Relaxed structures from a DFT study of Fe on Ir's site at the 1/2⟨110⟩ 60° dislocation in Ir (Fm-3m)

They can include metastable forms and reference structures, such as a clean host or a free molecule. Learned potentials proposed many of the starting structures, and made any amorphous part.

The defect in the dipole's cell (FeIr629, net moment 2.3 μB), relaxed in PBEsol with the first 429 atoms held:
630
Lattice="41.2196 0 -0.6772 1.2199 26.5685 0.7014 0 0 8.1259" pbc="T T T"
Ir 34.02 0.874 -0.262
Ir 29.19 1.041 -0.292
Ir 24.336 1.26 -0.314
Ir 38.848 0.854 -0.192
Ir 35.643 3.057 -0.193
Ir 30.854 3.17 -0.224
Ir 26.027 3.374 -0.24
Ir 32.51 5.323 -0.163
Ir 27.737 5.492 -0.171
Ir 22.82 5.698 -0.175
Ir 40.429 3.069 -0.131
Ir 37.247 5.254 -0.142
Ir 34.148 7.5 -0.118
Ir 38.822 7.468 -0.115
Ir 29.502 7.641 -0.119
Ir 24.94 7.872 -0.109
Ir 20.484 8.04 -0.073
Ir 35.735 9.694 -0.085
Ir 40.367 9.702 -0.11
Ir 31.114 9.81 -0.072
Ir 26.536 10.019 -0.053
Ir 37.292 11.902 -0.063
Ir 38.824 14.131 -0.053
Ir 40.341 16.377 -0.074
Ir 41.806 18.627 -0.056
Ir 16.011 7.983 0.024
Ir 32.693 11.983 -0.032
Ir 28.119 12.183 -0.007
Ir 34.266 14.157 0.003
Ir 29.71 14.351 0.036
Ir 35.823 16.353 0.028
Ir 31.289 16.51 0.081
Ir 37.31 18.581 0.092
Ir 32.864 18.65 0.14
Ir 28.342 18.902 0.157
Ir 35.217 20.875 0.216
Ir 30.177 21.048 0.21
Ir 11.497 7.925 0.259
Ir 40.238 20.882 0.269
Ir 36.831 23.016 0.337
Ir 31.897 23.159 0.285
Ir 27.056 23.379 0.269
Ir 28.732 25.497 0.338
Ir 8.376 9.992 0.387
Ir 5.27 12.09 0.448
Ir 6.76 14.384 0.36
Ir 3.665 16.476 0.445
Ir 38.463 25.213 0.425
Ir 33.594 25.281 0.363
Ir 2.274 7.549 0.544
Ir 6.922 7.704 0.468
Ir 3.773 9.811 0.503
Ir 2.172 14.21 0.516
Ir 41.779 23.073 0.463
Ir 2.463 0.949 0.604
Ir 3.997 3.19 0.607
Ir 0.762 5.301 0.563
Ir 5.506 5.436 0.586
Ir 0.671 11.952 0.553
Ir 7.292 1.122 0.678
Ir 8.803 3.365 0.669
Ir 10.305 5.602 0.677
Ir 13.699 3.519 0.879
Ir 21.9 1.357 1.022
Ir 18.641 3.585 1.041
Ir 36.431 0.846 1.119
Ir 31.609 0.943 1.074
Ir 26.766 1.15 1.052
Ir 33.252 3.097 1.143
Ir 28.447 3.265 1.122
Ir 23.597 3.489 1.104
Ir 15.245 5.711 1.092
Ir 38.034 3.048 1.187
Ir 34.88 5.274 1.2
Ir 39.614 5.263 1.228
Ir 30.131 5.398 1.186
Ir 25.317 5.599 1.183
Ir 20.22 5.746 1.175
Ir 36.484 7.469 1.239
Ir 41.159 7.496 1.235
Ir 31.819 7.558 1.235
Ir 27.206 7.746 1.238
Ir 18.258 8.008 1.315
Ir 22.705 7.995 1.259
Ir 33.421 9.737 1.276
Ir 38.051 9.682 1.26
Ir 28.818 9.905 1.289
Ir 24.265 10.141 1.319
Ir 34.992 11.925 1.309
Ir 39.591 11.913 1.266
Ir 30.401 12.073 1.334
Ir 36.546 14.123 1.334
Ir 41.104 14.159 1.255
Ir 38.084 16.353 1.338
Ir 3.972 20.985 1.343
Ir 2.131 25.277 1.271
Ir 25.842 12.299 1.363
Ir 31.987 14.239 1.375
Ir 27.432 14.466 1.405
Ir 33.558 16.403 1.414
Ir 39.549 18.618 1.397
Ir 5.482 23.209 1.39
Ir 6.988 25.452 1.382
Ir 13.752 7.978 1.495
Ir 29.015 16.632 1.451
Ir 35.088 18.574 1.476
Ir 30.62 18.785 1.506
Ir 32.638 20.94 1.566
Ir 37.769 20.859 1.583
Ir 27.77 21.151 1.564
Ir 29.471 23.274 1.63
Ir 9.222 7.81 1.74
Ir 10.664 10.097 1.656
Ir 7.565 12.187 1.735
Ir 5.95 16.577 1.71
Ir 39.316 23.04 1.737
Ir 34.341 23.053 1.656
Ir 36.027 25.218 1.743
Ir 31.159 25.386 1.703
Ir 26.309 25.604 1.682
Ir 6.079 9.893 1.807
Ir 4.466 14.286 1.794
Ir 40.907 25.24 1.843
Ir 0.049 0.886 1.904
Ir 1.602 3.119 1.934
Ir 3.131 5.362 1.928
Ir 4.603 7.618 1.871
Ir 1.461 9.747 1.895
Ir 2.972 12.011 1.86
Ir 1.386 16.41 1.887
Ir 2.84 18.652 1.851
Ir 4.875 1.031 1.997
Ir 6.399 3.274 1.99
Ir 7.892 5.521 1.958
Ir 11.224 3.461 2.081
Ir 16.165 3.555 2.34
Ir 12.782 5.647 2.277
Ir 34.02 0.874 2.447
Ir 29.19 1.041 2.416
Ir 24.336 1.26 2.395
Ir 21.138 3.581 2.435
Ir 1.477 20.935 2.418
Ir 38.848 0.854 2.517
Ir 35.643 3.057 2.515
Ir 30.854 3.17 2.485
Ir 26.027 3.374 2.469
Ir 32.51 5.323 2.546
Ir 27.737 5.492 2.538
Ir 17.706 5.741 2.507
Ir 22.82 5.698 2.534
Ir 40.429 3.069 2.577
Ir 37.247 5.254 2.567
Ir 34.148 7.5 2.59
Ir 38.822 7.468 2.594
Ir 29.502 7.641 2.589
Ir 24.94 7.872 2.6
Ir 20.484 8.04 2.636
Ir 35.735 9.694 2.624
Ir 40.367 9.702 2.598
Ir 31.114 9.81 2.636
Ir 37.292 11.902 2.645
Ir 40.341 16.377 2.635
Ir 16.011 7.983 2.732
Ir 26.536 10.019 2.656
Ir 32.693 11.983 2.677
Ir 28.119 12.183 2.702
Ir 38.824 14.131 2.655
Ir 34.266 14.157 2.712
Ir 29.71 14.351 2.745
Ir 35.823 16.353 2.737
Ir 41.806 18.627 2.653
Ir 3.046 23.114 2.665
Ir 4.559 25.355 2.693
Ir 31.289 16.51 2.79
Ir 37.31 18.581 2.8
Ir 32.864 18.65 2.849
Ir 28.342 18.902 2.866
Ir 35.217 20.875 2.925
Ir 30.177 21.048 2.919
Ir 11.497 7.925 2.968
Ir 40.238 20.882 2.977
Ir 36.831 23.016 3.045
Ir 31.897 23.159 2.993
Ir 27.056 23.379 2.977
Ir 28.732 25.497 3.046
Ir 8.376 9.992 3.096
Ir 6.76 14.384 3.069
Ir 5.106 18.754 3.079
Ir 38.463 25.213 3.134
Ir 33.594 25.281 3.072
Ir 6.922 7.704 3.177
Ir 3.773 9.811 3.212
Ir 5.27 12.09 3.156
Ir 2.172 14.21 3.225
Ir 3.665 16.476 3.154
Ir 41.779 23.073 3.171
Ir 2.463 0.949 3.312
Ir 3.997 3.19 3.316
Ir 0.762 5.301 3.272
Ir 5.506 5.436 3.295
Ir 2.274 7.549 3.253
Ir 0.671 11.952 3.262
Ir 7.292 1.122 3.386
Ir 8.803 3.365 3.377
Ir 10.305 5.602 3.386
Ir 13.699 3.519 3.587
Ir 21.9 1.357 3.731
Ir 18.641 3.585 3.749
Ir 36.431 0.846 3.828
Ir 31.609 0.943 3.783
Ir 26.766 1.15 3.761
Ir 28.447 3.265 3.831
Ir 23.597 3.489 3.813
Ir 15.245 5.711 3.801
Ir 38.034 3.048 3.895
Ir 33.252 3.097 3.852
Ir 34.88 5.274 3.908
Ir 39.614 5.263 3.937
Ir 30.131 5.398 3.894
Ir 25.317 5.599 3.892
Ir 20.22 5.746 3.883
Ir 36.484 7.469 3.947
Ir 41.159 7.496 3.944
Ir 31.819 7.558 3.943
Ir 27.206 7.746 3.947
Ir 18.258 8.008 4.023
Ir 22.705 7.995 3.968
Ir 33.421 9.737 3.985
Ir 38.051 9.682 3.968
Ir 28.818 9.905 3.998
Ir 24.265 10.141 4.028
Ir 34.992 11.925 4.018
Ir 39.591 11.913 3.974
Ir 30.401 12.073 4.043
Ir 36.546 14.123 4.043
Ir 41.104 14.159 3.963
Ir 38.084 16.353 4.047
Ir 2.131 25.277 3.98
Ir 25.842 12.299 4.071
Ir 31.987 14.239 4.084
Ir 27.432 14.466 4.114
Ir 33.558 16.403 4.122
Ir 39.549 18.618 4.106
Ir 3.972 20.985 4.051
Ir 5.482 23.209 4.098
Ir 6.988 25.452 4.091
Ir 13.752 7.978 4.203
Ir 29.015 16.632 4.16
Ir 35.088 18.574 4.184
Ir 30.62 18.785 4.215
Ir 32.638 20.94 4.275
Ir 37.769 20.859 4.292
Ir 27.77 21.151 4.273
Ir 29.471 23.274 4.339
Ir 9.222 7.81 4.449
Ir 10.664 10.097 4.365
Ir 7.565 12.187 4.444
Ir 5.95 16.577 4.419
Ir 39.316 23.04 4.446
Ir 34.341 23.053 4.365
Ir 31.159 25.386 4.411
Ir 26.309 25.604 4.39
Ir 6.079 9.893 4.516
Ir 4.466 14.286 4.503
Ir 36.027 25.218 4.452
Ir 0.049 0.886 4.613
Ir 1.602 3.119 4.642
Ir 3.131 5.362 4.637
Ir 4.603 7.618 4.579
Ir 1.461 9.747 4.604
Ir 2.972 12.011 4.569
Ir 1.386 16.41 4.595
Ir 2.84 18.652 4.56
Ir 40.907 25.24 4.552
Ir 4.875 1.031 4.705
Ir 6.399 3.274 4.699
Ir 7.892 5.521 4.667
Ir 11.224 3.461 4.79
Ir 16.165 3.555 5.048
Ir 12.782 5.647 4.985
Ir 29.19 1.041 5.125
Ir 24.336 1.26 5.103
Ir 21.138 3.581 5.144
Ir 1.477 20.935 5.127
Ir 34.02 0.874 5.156
Ir 38.848 0.854 5.226
Ir 35.643 3.057 5.224
Ir 30.854 3.17 5.194
Ir 26.027 3.374 5.178
Ir 27.737 5.492 5.246
Ir 17.706 5.741 5.216
Ir 22.82 5.698 5.243
Ir 40.429 3.069 5.286
Ir 32.51 5.323 5.254
Ir 37.247 5.254 5.275
Ir 34.148 7.5 5.299
Ir 38.822 7.468 5.302
Ir 29.502 7.641 5.298
Ir 24.94 7.872 5.308
Ir 20.484 8.04 5.344
Ir 35.735 9.694 5.333
Ir 40.367 9.702 5.307
Ir 31.114 9.81 5.345
Ir 40.341 16.377 5.343
Ir 16.011 7.983 5.441
Ir 26.536 10.019 5.365
Ir 37.292 11.902 5.354
Ir 32.693 11.983 5.385
Ir 28.119 12.183 5.411
Ir 38.824 14.131 5.364
Ir 34.266 14.157 5.42
Ir 35.823 16.353 5.446
Ir 41.806 18.627 5.361
Ir 3.046 23.114 5.374
Ir 4.559 25.355 5.402
Ir 29.71 14.351 5.454
Ir 31.289 16.51 5.499
Ir 37.31 18.581 5.509
Ir 32.864 18.65 5.557
Ir 28.342 18.902 5.574
Ir 35.217 20.875 5.634
Ir 30.177 21.048 5.628
Ir 11.497 7.925 5.676
Ir 40.238 20.882 5.686
Ir 31.897 23.159 5.702
Ir 27.056 23.379 5.686
Ir 8.376 9.992 5.804
Ir 6.76 14.384 5.778
Ir 5.106 18.754 5.788
Ir 36.831 23.016 5.754
Ir 38.463 25.213 5.842
Ir 33.594 25.281 5.78
Ir 28.732 25.497 5.755
Ir 6.922 7.704 5.885
Ir 3.773 9.811 5.921
Ir 5.27 12.09 5.865
Ir 2.172 14.21 5.933
Ir 3.665 16.476 5.862
Ir 41.779 23.073 5.88
Ir 2.463 0.949 6.021
Ir 3.997 3.19 6.024
Ir 0.762 5.301 5.981
Ir 5.506 5.436 6.003
Ir 2.274 7.549 5.961
Ir 0.671 11.952 5.971
Ir 7.292 1.122 6.095
Ir 8.803 3.365 6.086
Ir 10.305 5.602 6.094
Ir 13.699 3.519 6.296
Ir 21.9 1.357 6.439
Ir 36.431 0.846 6.537
Ir 31.609 0.943 6.492
Ir 26.766 1.15 6.47
Ir 28.447 3.265 6.539
Ir 23.597 3.489 6.521
Ir 18.641 3.585 6.458
Ir 15.245 5.711 6.509
Ir 38.034 3.048 6.604
Ir 33.252 3.097 6.561
Ir 34.88 5.274 6.617
Ir 39.614 5.263 6.645
Ir 30.131 5.398 6.603
Ir 25.317 5.599 6.6
Ir 20.22 5.746 6.592
Ir 36.484 7.469 6.656
Ir 41.159 7.496 6.652
Ir 31.819 7.558 6.652
Ir 27.206 7.746 6.655
Ir 18.258 8.008 6.732
Ir 22.705 7.995 6.677
Ir 33.421 9.737 6.694
Ir 38.051 9.682 6.677
Ir 28.818 9.905 6.707
Ir 24.265 10.141 6.737
Ir 34.992 11.925 6.726
Ir 39.591 11.913 6.683
Ir 41.104 14.159 6.672
Ir 2.131 25.277 6.689
Ir 30.401 12.073 6.752
Ir 25.842 12.299 6.78
Ir 36.546 14.123 6.752
Ir 31.987 14.239 6.792
Ir 27.432 14.466 6.823
Ir 33.558 16.403 6.831
Ir 38.084 16.353 6.755
Ir 39.549 18.618 6.814
Ir 3.972 20.985 6.76
Ir 5.482 23.209 6.807
Ir 6.988 25.452 6.799
Ir 13.752 7.978 6.912
Ir 29.015 16.632 6.869
Ir 35.088 18.574 6.893
Ir 30.62 18.785 6.923
Ir 32.638 20.94 6.983
Ir 37.769 20.859 7.001
Ir 27.77 21.151 6.981
Ir 29.471 23.274 7.048
Ir 10.664 10.097 7.074
Ir 5.95 16.577 7.128
Ir 34.341 23.053 7.074
Ir 31.159 25.386 7.12
Ir 26.309 25.604 7.099
Ir 9.222 7.81 7.158
Ir 6.079 9.893 7.224
Ir 7.565 12.187 7.153
Ir 4.466 14.286 7.211
Ir 39.316 23.04 7.155
Ir 36.027 25.218 7.16
Ir 0.049 0.886 7.322
Ir 3.131 5.362 7.346
Ir 4.603 7.618 7.288
Ir 1.461 9.747 7.313
Ir 2.972 12.011 7.277
Ir 1.386 16.41 7.304
Ir 2.84 18.652 7.269
Ir 40.907 25.24 7.261
Ir 4.875 1.031 7.414
Ir 1.602 3.119 7.351
Ir 6.399 3.274 7.407
Ir 7.892 5.521 7.376
Ir 11.224 3.461 7.498
Ir 12.782 5.647 7.694
Ir 16.165 3.555 7.757
Ir 1.477 20.935 7.836
Ir 21.138 3.581 7.852
Ir 17.706 5.741 7.925
Ir 3.046 23.114 8.083
Ir 4.559 25.355 8.11
Ir 5.106 18.754 8.497
Ir 21.997 10.23 -0.01
Ir 23.563 12.403 0.025
Ir 17.474 10.246 0.075
Ir 19.002 12.494 0.07
Ir 25.145 14.57 0.064
Ir 15.953 14.687 0.139
Ir 20.55 14.697 0.091
Ir 26.726 16.741 0.108
Ir 22.115 16.889 0.12
Ir 12.946 10.178 0.213
Ir 14.444 12.433 0.159
Ir 11.352 14.571 0.23
Ir 23.704 19.074 0.159
Ir 25.38 21.24 0.207
Ir 9.859 12.287 0.304
Ir 23.892 25.695 0.313
Ir 12.147 1.301 0.775
Ir 17.028 1.385 0.949
Ir 19.732 10.261 1.379
Ir 21.283 12.47 1.398
Ir 22.85 14.65 1.431
Ir 15.215 10.219 1.491
Ir 16.725 12.467 1.462
Ir 13.653 14.639 1.534
Ir 18.25 14.707 1.467
Ir 24.426 16.828 1.469
Ir 15.175 16.897 1.516
Ir 19.797 16.925 1.482
Ir 12.042 19.035 1.538
Ir 26.034 19.001 1.513
Ir 16.707 19.132 1.532
Ir 21.378 19.122 1.513
Ir 8.79 21.141 1.481
Ir 13.544 21.281 1.505
Ir 18.267 21.346 1.534
Ir 10.292 23.387 1.457
Ir 15.082 23.519 1.517
Ir 11.821 25.628 1.455
Ir 12.154 12.373 1.579
Ir 9.054 14.484 1.645
Ir 10.547 16.768 1.585
Ir 7.4 18.868 1.626
Ir 23.005 21.307 1.555
Ir 24.652 23.468 1.613
Ir 19.865 23.554 1.58
Ir 16.653 25.742 1.566
Ir 21.482 25.748 1.647
Ir 9.72 1.217 2.072
Ir 14.584 1.353 2.225
Ir 19.468 1.396 2.348
Ir 21.997 10.231 2.698
Ir 23.563 12.404 2.733
Ir 17.474 10.246 2.784
Ir 19.004 12.485 2.779
Ir 25.145 14.571 2.773
Ir 15.953 14.686 2.85
Ir 20.548 14.698 2.8
Ir 26.726 16.741 2.816
Ir 22.114 16.892 2.829
Ir 6.397 21.055 2.808
Ir 11.171 21.218 2.849
Ir 7.889 23.301 2.781
Ir 12.692 23.461 2.838
Ir 9.408 25.544 2.773
Ir 12.945 10.178 2.922
Ir 14.444 12.432 2.867
Ir 11.351 14.57 2.938
Ir 12.86 16.841 2.898
Ir 17.479 16.94 2.861
Ir 9.712 18.96 2.924
Ir 14.393 19.093 2.885
Ir 19.024 19.142 2.877
Ir 23.713 19.074 2.868
Ir 25.381 21.24 2.915
Ir 15.914 21.313 2.885
Ir 20.634 21.341 2.901
Ir 17.473 23.55 2.906
Ir 14.234 25.699 2.858
Ir 9.859 12.287 3.013
Ir 8.244 16.68 2.994
Ir 22.257 23.529 2.953
Ir 23.892 25.695 3.022
Ir 19.069 25.761 2.969
Ir 12.147 1.303 3.485
Ir 17.028 1.385 3.657
Ir 19.732 10.26 4.088
Ir 21.283 12.47 4.107
Ir 22.85 14.65 4.139
Ir 15.216 10.22 4.199
Ir 16.726 12.471 4.171
Ir 13.652 14.636 4.242
Ir 18.248 14.709 4.174
Ir 24.426 16.828 4.177
Ir 15.18 16.906 4.221
Ir 19.796 16.926 4.191
Ir 12.043 19.034 4.244
Ir 26.035 19.001 4.223
Fe 16.707 19.131 4.219
Ir 21.377 19.123 4.221
Ir 8.791 21.141 4.19
Ir 13.545 21.28 4.214
Ir 18.259 21.337 4.239
Ir 10.293 23.387 4.165
Ir 15.084 23.519 4.224
Ir 11.822 25.628 4.164
Ir 12.156 12.376 4.288
Ir 10.549 16.77 4.293
Ir 7.399 18.868 4.335
Ir 23.003 21.305 4.263
Ir 24.651 23.468 4.322
Ir 19.866 23.556 4.288
Ir 16.652 25.74 4.274
Ir 9.054 14.484 4.354
Ir 21.478 25.744 4.355
Ir 9.72 1.217 4.781
Ir 14.584 1.353 4.934
Ir 19.468 1.397 5.056
Ir 21.996 10.231 5.407
Ir 23.563 12.404 5.442
Ir 17.474 10.246 5.492
Ir 19.004 12.485 5.487
Ir 25.145 14.571 5.481
Ir 20.548 14.698 5.508
Ir 26.726 16.741 5.525
Ir 17.479 16.941 5.545
Ir 22.114 16.892 5.537
Ir 6.397 21.055 5.517
Ir 7.889 23.301 5.49
Ir 12.692 23.461 5.547
Ir 9.408 25.544 5.482
Ir 12.946 10.179 5.63
Ir 14.444 12.431 5.577
Ir 11.351 14.57 5.648
Ir 15.953 14.686 5.555
Ir 12.859 16.841 5.604
Ir 9.713 18.96 5.632
Ir 14.392 19.094 5.568
Ir 19.024 19.142 5.56
Ir 23.713 19.074 5.576
Ir 11.171 21.218 5.558
Ir 25.381 21.241 5.624
Ir 15.912 21.315 5.568
Ir 20.635 21.341 5.606
Ir 17.473 23.55 5.611
Ir 14.234 25.699 5.566
Ir 9.859 12.287 5.722
Ir 8.244 16.68 5.702
Ir 22.258 23.529 5.663
Ir 23.892 25.694 5.731
Ir 19.069 25.761 5.679
Ir 12.148 1.301 6.194
Ir 17.028 1.385 6.365
Ir 19.732 10.261 6.798
Ir 21.283 12.47 6.815
Ir 22.85 14.651 6.847
Ir 15.215 10.219 6.908
Ir 16.725 12.467 6.879
Ir 13.653 14.639 6.949
Ir 18.249 14.708 6.881
Ir 24.426 16.827 6.886
Ir 15.175 16.898 6.926
Ir 19.797 16.926 6.901
Ir 26.034 19.001 6.932
Ir 16.707 19.131 6.908
Ir 21.378 19.122 6.927
Ir 8.79 21.142 6.899
Ir 13.543 21.281 6.924
Ir 18.267 21.346 6.944
Ir 10.293 23.387 6.873
Ir 15.082 23.519 6.93
Ir 11.821 25.628 6.872
Ir 12.154 12.373 6.997
Ir 10.547 16.768 7.001
Ir 7.401 18.868 7.045
Ir 12.041 19.035 6.952
Ir 23.006 21.307 6.972
Ir 24.652 23.468 7.031
Ir 19.865 23.554 6.995
Ir 16.653 25.742 6.982
Ir 9.054 14.484 7.062
Ir 21.482 25.748 7.065
Ir 9.719 1.217 7.489
Ir 14.583 1.352 7.642
Ir 19.468 1.397 7.765
Ir 6.396 21.055 8.225
Ir 7.888 23.301 8.198
Ir 9.408 25.544 8.19
Ir 12.86 16.842 8.314
Ir 17.486 16.926 8.266
Ir 9.722 18.96 8.341
Ir 14.376 19.096 8.289
Ir 19.04 19.139 8.282
Ir 11.168 21.22 8.266
Ir 15.904 21.327 8.288
Ir 20.634 21.341 8.316
Ir 12.688 23.462 8.255
Ir 17.473 23.549 8.321
Ir 14.239 25.69 8.276
Ir 8.245 16.68 8.411
Ir 22.256 23.528 8.371
Ir 19.069 25.76 8.387

The defect in the perfect supercell (FeIr242, net moment 2.3 μB), relaxed in PBEsol with the first 39 atoms held:
243
Lattice="21.1117 0 1.3543 11.7287 19.9043 1.3543 0 0 8.1259" pbc="T T T"
Ir 7.037 6.635 1.354
Ir 8.601 8.846 1.354
Ir 7.819 4.423 2.709
Ir 9.383 6.635 2.709
Ir 6.255 8.846 2.709
Ir 10.947 8.846 2.709
Ir 25.021 8.846 2.709
Ir 17.202 11.058 2.709
Ir 21.894 11.058 2.709
Ir 18.766 13.27 2.709
Ir 20.33 15.481 2.709
Ir 7.037 6.635 4.063
Ir 8.601 8.846 4.063
Ir 19.548 11.058 4.063
Ir 21.112 13.27 4.063
Ir 7.819 4.423 5.417
Ir 9.383 6.635 5.417
Ir 6.255 8.846 5.417
Ir 10.947 8.846 5.417
Ir 25.021 8.846 5.417
Ir 17.202 11.058 5.417
Ir 21.894 11.058 5.417
Ir 18.766 13.27 5.417
Ir 20.33 15.481 5.417
Ir 7.037 6.635 6.772
Ir 8.601 8.846 6.772
Ir 19.548 11.058 6.772
Ir 21.112 13.27 6.772
Ir 7.819 4.423 8.126
Ir 9.383 6.635 8.126
Ir 6.255 8.846 8.126
Ir 10.947 8.846 8.126
Ir 25.021 8.846 8.126
Ir 17.202 11.058 8.126
Ir 21.894 11.058 8.126
Ir 18.766 13.27 8.126
Ir 20.33 15.481 8.126
Ir 19.548 11.058 9.48
Ir 21.112 13.27 9.48
Ir 16.439 0 1.343
Ir 17.99 2.193 1.343
Ir 2.343 0 1.352
Ir 7.035 0 1.355
Ir 11.73 0 1.354
Ir 3.909 2.212 1.354
Ir 8.601 2.211 1.355
Ir 13.296 2.21 1.354
Ir 5.473 4.423 1.354
Ir 10.165 4.423 1.355
Ir 14.859 4.421 1.354
Ir 11.729 6.634 1.355
Ir 16.421 6.634 1.354
Ir 13.293 8.846 1.354
Ir 10.165 11.058 1.355
Ir 14.856 11.059 1.354
Ir 11.728 13.27 1.354
Ir 13.29 15.484 1.354
Ir 4.681 0 2.709
Ir 9.384 0 2.709
Ir 14.078 0 2.707
Ir 18.767 0 2.686
Ir 1.56 2.208 2.708
Ir 6.254 2.211 2.708
Ir 10.947 2.211 2.709
Ir 15.644 2.208 2.709
Ir 20.325 2.205 2.705
Ir 3.126 4.422 2.708
Ir 12.512 4.422 2.708
Ir 17.203 4.42 2.707
Ir 21.891 4.42 2.707
Ir 4.691 6.634 2.709
Ir 14.075 6.634 2.709
Ir 18.767 6.634 2.708
Ir 23.457 6.634 2.709
Ir 15.639 8.845 2.709
Ir 20.33 8.846 2.709
Ir 7.819 11.058 2.709
Ir 12.51 11.06 2.709
Ir 26.585 11.058 2.708
Ir 9.382 13.27 2.708
Ir 14.074 13.271 2.709
Ir 23.458 13.27 2.709
Ir 28.15 13.27 2.709
Ir 10.946 15.484 2.707
Ir 15.637 15.482 2.708
Ir 25.022 15.482 2.709
Ir 29.714 15.485 2.708
Ir 12.505 17.696 2.71
Ir 17.201 17.693 2.709
Ir 21.894 17.693 2.709
Ir 26.589 17.695 2.707
Ir 31.27 17.711 2.697
Ir 2.343 0 4.064
Ir 7.036 0 4.062
Ir 11.739 0 4.063
Ir 16.425 0.002 4.063
Ir 3.909 2.212 4.063
Ir 8.601 2.212 4.063
Ir 13.294 2.212 4.063
Ir 17.983 2.206 4.063
Ir 5.473 4.423 4.063
Ir 10.165 4.423 4.063
Ir 14.856 4.421 4.063
Ir 19.546 4.418 4.063
Ir 11.729 6.635 4.063
Ir 16.424 6.625 4.063
Ir 21.111 6.633 4.063
Ir 13.292 8.847 4.063
Ir 17.984 8.845 4.063
Ir 22.676 8.846 4.063
Ir 10.165 11.059 4.063
Ir 14.857 11.058 4.063
Ir 24.24 11.058 4.063
Ir 11.725 13.279 4.063
Ir 16.42 13.27 4.063
Ir 25.804 13.27 4.064
Ir 13.293 15.483 4.063
Ir 17.984 15.481 4.063
Ir 22.676 15.481 4.063
Ir 27.369 15.484 4.062
Ir 14.855 17.692 4.063
Ir 19.548 17.693 4.063
Ir 24.24 17.692 4.063
Ir 28.936 17.7 4.06
Ir 4.691 0 5.417
Ir 9.385 0 5.417
Ir 14.078 0 5.419
Ir 18.765 0 5.44
Ir 1.56 2.209 5.419
Ir 6.255 2.212 5.417
Ir 10.948 2.211 5.417
Ir 15.644 2.208 5.416
Ir 20.325 2.205 5.42
Ir 3.127 4.423 5.417
Ir 12.512 4.422 5.418
Ir 17.203 4.42 5.419
Ir 21.891 4.42 5.418
Ir 4.691 6.634 5.417
Ir 14.075 6.634 5.417
Ir 18.767 6.634 5.418
Ir 23.457 6.634 5.417
Ir 15.639 8.844 5.417
Ir 20.33 8.846 5.417
Ir 7.819 11.058 5.417
Ir 12.51 11.06 5.417
Ir 26.585 11.058 5.417
Ir 9.382 13.27 5.418
Ir 14.074 13.271 5.417
Ir 23.458 13.27 5.418
Ir 28.15 13.271 5.418
Ir 10.946 15.484 5.419
Ir 15.637 15.482 5.418
Ir 25.023 15.482 5.418
Ir 29.714 15.486 5.418
Ir 12.505 17.697 5.417
Ir 17.201 17.693 5.417
Ir 21.895 17.693 5.418
Ir 26.589 17.696 5.418
Ir 31.277 17.698 5.417
Ir 32.836 19.902 5.418
Ir 2.341 0.001 6.772
Ir 7.036 0 6.772
Ir 11.73 0 6.772
Ir 16.44 -0.001 6.784
Ir 21.093 0 6.784
Ir 3.906 2.211 6.771
Ir 8.602 2.211 6.771
Ir 13.296 2.21 6.771
Ir 17.991 2.194 6.783
Ir 5.473 4.423 6.771
Ir 10.165 4.423 6.771
Ir 14.859 4.42 6.772
Ir 19.547 4.419 6.773
Ir 11.729 6.634 6.771
Ir 16.421 6.634 6.772
Ir 21.111 6.635 6.771
Ir 13.293 8.846 6.772
Ir 17.984 8.846 6.771
Ir 22.676 8.846 6.772
Ir 10.165 11.058 6.772
Ir 14.856 11.059 6.772
Ir 24.24 11.058 6.772
Ir 11.729 13.27 6.772
Ir 16.42 13.27 6.771
Ir 25.804 13.27 6.771
Ir 13.29 15.484 6.772
Ir 17.983 15.482 6.771
Ir 22.676 15.481 6.772
Ir 27.369 15.484 6.773
Ir 14.853 17.694 6.772
Ir 19.548 17.693 6.772
Ir 24.241 17.692 6.772
Ir 28.936 17.7 6.776
Ir 4.691 0 8.126
Ir 9.384 0 8.126
Ir 14.079 -0.001 8.126
Fe 18.766 0 8.126
Ir 1.56 2.209 8.124
Ir 6.255 2.212 8.126
Ir 10.948 2.211 8.126
Ir 15.645 2.207 8.125
Ir 20.317 2.194 8.125
Ir 3.127 4.422 8.126
Ir 12.512 4.422 8.126
Ir 17.205 4.419 8.126
Ir 21.892 4.422 8.126
Ir 4.691 6.635 8.126
Ir 14.075 6.634 8.126
Ir 18.766 6.632 8.126
Ir 23.454 6.63 8.126
Ir 15.639 8.846 8.126
Ir 20.33 8.846 8.126
Ir 7.819 11.058 8.126
Ir 12.51 11.059 8.126
Ir 26.586 11.059 8.126
Ir 9.383 13.273 8.126
Ir 14.074 13.271 8.126
Ir 23.458 13.27 8.126
Ir 28.15 13.27 8.126
Ir 10.944 15.485 8.126
Ir 15.637 15.482 8.126
Ir 25.022 15.482 8.126
Ir 29.714 15.486 8.128
Ir 12.504 17.697 8.126
Ir 17.201 17.693 8.126
Ir 21.894 17.693 8.126
Ir 26.589 17.695 8.128
Ir 31.27 17.712 8.138
Ir 21.092 0 9.468
Ir 19.547 4.419 9.478
Ir 21.111 6.635 9.481
Ir 17.985 8.846 9.48
Ir 22.675 8.845 9.48
Ir 24.24 11.059 9.48
Ir 16.42 13.27 9.48
Ir 25.807 13.275 9.481
Ir 17.984 15.482 9.48
Ir 22.676 15.481 9.48
Ir 27.369 15.483 9.481
Ir 14.853 17.695 9.48
Ir 19.547 17.693 9.48
Ir 24.243 17.693 9.48
Ir 28.944 17.711 9.481
